Relaxed surfaces of SiCd2O4 (Fddd)

Miller indices refer to the conventional cell with roughly a = 6.0 Å, b = 11.8 Å, c = 9.8 Å. A slab's termination, or an adsorbate's site, needn't be the most stable one. Unless it was free, the lattice is the bulk crystal's, which may come from another functional.

A (111) slab (12 Cd, 24 O and 6 Si atoms), relaxed in r2SCAN+rVV10:
42
Lattice="5.7183 0 0 -1.5675 6.4566 0 0 0 27.8945" pbc="T T F"
Cd 3.457 6.003 7.502
O 2.927 0.256 7.859
O -0.577 4.769 7.973
O 0.069 1.375 8.295
Cd 2.213 2.209 8.433
O 2.132 4.344 8.356
Si 0.82 5.33 8.573
Si -0.371 1.598 9.842
O 3.991 2.507 10.003
Cd 4.048 4.66 10.178
O 0.556 5.5 10.197
O 0.986 2.241 10.505
O 4.94 0.228 10.667
Cd 2.709 0.886 11.314
Cd 0.99 3.915 11.897
O 4.432 4.623 12.506
O 2.714 2.559 12.785
Cd 5.383 0.207 13.037
O 1.579 5.736 12.954
O -0.293 2.384 13.268
Si 4.06 3.28 13.369
Si 1.194 6.013 14.526
O 1.396 0.452 14.627
Cd 1.438 2.629 14.858
O 3.675 3.557 14.94
O 4.107 0.277 15.11
O 0.822 4.669 15.388
Cd 4.264 5.378 15.998
Cd 4.113 1.95 16.581
O 1.882 2.608 17.227
O 0.118 0.595 17.389
O 4.698 3.793 17.697
Cd 1.207 4.633 17.717
O 2.831 0.33 17.892
Si 1.474 1.238 18.052
Si 4.434 3.963 19.322
Cd 4.608 0.627 19.461
O 3.122 4.949 19.539
O 1.034 1.461 19.6
O 0.113 4.523 19.921
O 3.895 2.58 20.036
Cd 1.797 3.289 20.392

A (101) slab (20 Cd, 40 O and 10 Si atoms), relaxed in r2SCAN+rVV10:
70
Lattice="5.7183 0 0 0 11.8627 0 0 0 27.8158" pbc="T T F"
O 4.555 8.207 7.399
O 1.695 9.587 7.399
Cd 0.943 7.55 7.469
Cd 3.803 10.244 7.469
O 2.6 6.592 8.402
O 5.459 11.202 8.402
Si 4.011 7.337 8.694
Si 1.152 10.458 8.694
O 5.319 6.376 8.972
O 2.46 11.418 8.972
Cd 2.494 1.514 9.84
Cd 5.353 4.417 9.84
O 3.732 8.267 10.039
O 0.872 9.528 10.039
O 0.357 2.432 10.101
O 3.216 3.499 10.101
Cd 1.477 7.424 10.435
Cd 4.336 10.37 10.435
O 4.288 0.578 11.093
O 1.429 5.354 11.093
Si 5.617 1.506 11.356
Si 2.758 4.426 11.356
O 1.249 0.613 11.663
O 4.108 5.318 11.663
Cd 4.109 7.4 12.283
Cd 1.249 10.394 12.283
O 1.853 8.309 12.572
O 4.713 9.485 12.572
O 5.196 2.351 12.702
O 2.337 3.58 12.702
Cd 2.993 1.487 12.996
Cd 0.134 4.444 12.996
O 0.116 6.559 13.644
O 2.976 11.235 13.644
Si 1.473 7.43 13.908
Si 4.332 10.364 13.908
O 2.83 6.559 14.172
O 5.689 11.235 14.172
Cd 5.672 1.487 14.82
Cd 2.813 4.444 14.82
O 3.468 2.351 15.114
O 0.609 3.58 15.114
O 1.093 8.309 15.244
O 3.952 9.485 15.244
Cd 4.556 7.4 15.533
Cd 1.697 10.394 15.533
O 1.698 0.613 16.153
O 4.557 5.318 16.153
Si 3.048 1.506 16.46
Si 0.189 4.426 16.46
O 4.377 0.578 16.723
O 1.517 5.354 16.723
Cd 1.47 7.424 17.381
Cd 4.329 10.37 17.381
O 2.59 2.432 17.714
O 5.449 3.499 17.714
O 4.933 8.267 17.777
O 2.074 9.528 17.777
Cd 0.453 1.514 17.975
Cd 3.312 4.417 17.975
O 3.346 6.376 18.843
O 0.487 11.418 18.843
Si 4.653 7.337 19.122
Si 1.794 10.458 19.122
O 0.346 6.592 19.414
O 3.205 11.202 19.414
Cd 2.003 7.55 20.347
Cd 4.862 10.244 20.347
O 4.11 8.207 20.417
O 1.251 9.587 20.417

A (001) slab (12 Cd, 24 O and 6 Si atoms), relaxed in r2SCAN+rVV10:
42
Lattice="5.9878 0 0 -2.9939 5.9314 0 0 0 28.6025" pbc="T T F"
O 1.504 3.33 7.215
O 2.986 5.567 7.215
Cd 0.748 1.483 7.538
Si 2.245 4.449 8.095
Cd 3.742 1.483 9.245
O 3.267 3.653 9.169
O 1.224 5.244 9.169
O 1.73 0.659 9.65
O -0.233 2.306 9.65
Cd -0.748 4.449 9.884
Si 0.748 1.483 10.668
Cd 2.245 4.449 11.204
O -0.172 0.582 11.675
O 1.669 2.383 11.675
O -1.675 3.549 12.035
O 0.178 5.349 12.035
Cd 3.742 1.483 12.508
Si -0.748 4.449 13.036
Cd 0.748 1.483 13.762
O 0.191 3.585 14.072
O -1.688 5.312 14.072
O 4.682 0.619 14.531
O 2.803 2.347 14.531
Cd 2.245 4.449 14.841
Si 3.742 1.483 15.567
Cd -0.748 4.449 16.094
O 2.815 0.583 16.567
O 4.669 2.383 16.567
O 1.325 3.548 16.928
O 3.166 5.349 16.928
Cd 0.748 1.483 17.398
Si 2.245 4.449 17.934
Cd 3.742 1.483 18.718
O 3.227 3.625 18.952
O 1.264 5.272 18.952
O 1.77 0.688 19.433
O -0.273 2.278 19.433
Cd -0.748 4.449 19.358
Si 0.748 1.483 20.507
Cd 2.245 4.449 21.065
O 0.008 0.364 21.388
O 1.489 2.602 21.388

A (010) slab (8 Cd, 16 O and 4 Si atoms), relaxed in r2SCAN+rVV10:
28
Lattice="5.7183 0 0 -2.5834 5.1015 0 0 0 25.0296" pbc="T T F"
O 4.427 2.296 7.228
O 1.567 2.806 7.228
Si 0.138 2.551 7.98
Cd 2.789 1.017 8.083
Cd 3.205 4.084 8.083
O 0.458 1.151 8.837
O -0.182 3.951 8.837
O 3.363 1.216 10.208
O 2.631 3.886 10.208
Cd -0.077 0.943 10.999
Cd 0.352 4.158 10.999
Si 2.997 2.551 11.082
O 1.621 2.293 11.929
O -1.346 2.808 11.929
O -0.054 0.257 13.1
O 0.33 4.844 13.1
Si 4.289 0 13.948
Cd 1.644 1.607 14.031
Cd -1.368 3.494 14.031
O 3.923 1.335 14.822
O 2.071 3.767 14.822
O 1.11 1.4 16.192
O -0.834 3.702 16.192
Cd 4.497 1.534 16.946
Cd 1.498 3.568 16.946
Si 1.43 0 17.05
O 2.859 0.255 17.802
O 3.135 4.846 17.802

A (111) slab (20 Cd, 40 O and 10 Si atoms), relaxed in r2SCAN+rVV10 with the first 28 atoms held:
70
Lattice="5.7183 0 0 -1.5675 6.4566 0 0 0 37.2676" pbc="T T F"
Si 1.197 6.009 14.533
O 1.406 0.46 14.64
Cd 1.426 2.646 14.846
O 3.675 3.564 14.929
O 4.124 0.254 15.118
O 0.816 4.678 15.408
Cd 4.285 5.37 16.018
Cd 4.104 1.907 16.563
O 1.855 2.599 17.173
O 0.115 0.567 17.463
O 4.714 3.713 17.652
Cd 1.244 4.632 17.735
O 2.832 0.361 17.941
Si 1.473 1.269 18.048
Si 4.332 3.993 19.22
O 2.974 4.901 19.327
Cd 4.561 0.63 19.533
O 1.092 1.548 19.616
O -0.027 4.695 19.805
O 3.951 2.663 20.095
Cd 1.702 3.355 20.704
Cd -0.047 6.348 21.25
O 4.99 0.584 21.859
O 1.682 5.008 22.149
O 2.131 1.698 22.338
Cd 4.379 2.616 22.421
O 4.399 4.802 22.627
Si 3.041 5.71 22.734
Cd 3.459 6.002 7.501
O 2.929 0.254 7.853
O -0.576 4.765 7.972
O 0.072 1.372 8.294
Cd 2.215 2.206 8.434
O 2.133 4.342 8.352
Si 0.822 5.328 8.569
Si -0.37 1.596 9.841
O 3.991 2.505 9.996
Cd 4.048 4.659 10.173
O 0.557 5.503 10.193
O 0.985 2.238 10.506
O 4.94 0.226 10.667
Cd 2.713 0.886 11.315
Cd 0.989 3.916 11.89
O 4.438 4.622 12.497
O 2.712 2.562 12.776
Cd 5.393 0.202 13.041
O 1.579 5.733 12.961
O -0.298 2.379 13.262
Si 4.058 3.282 13.363
Si 1.748 1.98 23.905
O 0.385 2.883 24.006
Cd 0.413 5.06 24.227
O 2.659 5.985 24.306
O 3.094 2.699 24.491
O 1.368 0.639 24.77
Cd 4.817 1.346 25.377
Cd 3.093 4.376 25.953
O 0.865 5.036 26.6
O 4.82 3.024 26.762
Cd 1.758 0.602 27.095
O 3.681 6.215 27.074
O 1.814 2.757 27.272
Si 0.457 3.666 27.426
Si 3.417 6.39 28.699
Cd 3.591 3.056 28.834
O 3.673 0.92 28.915
O 0.015 3.89 28.973
O 0.664 0.497 29.296
O 2.877 5.008 29.415
Cd 0.779 5.717 29.767
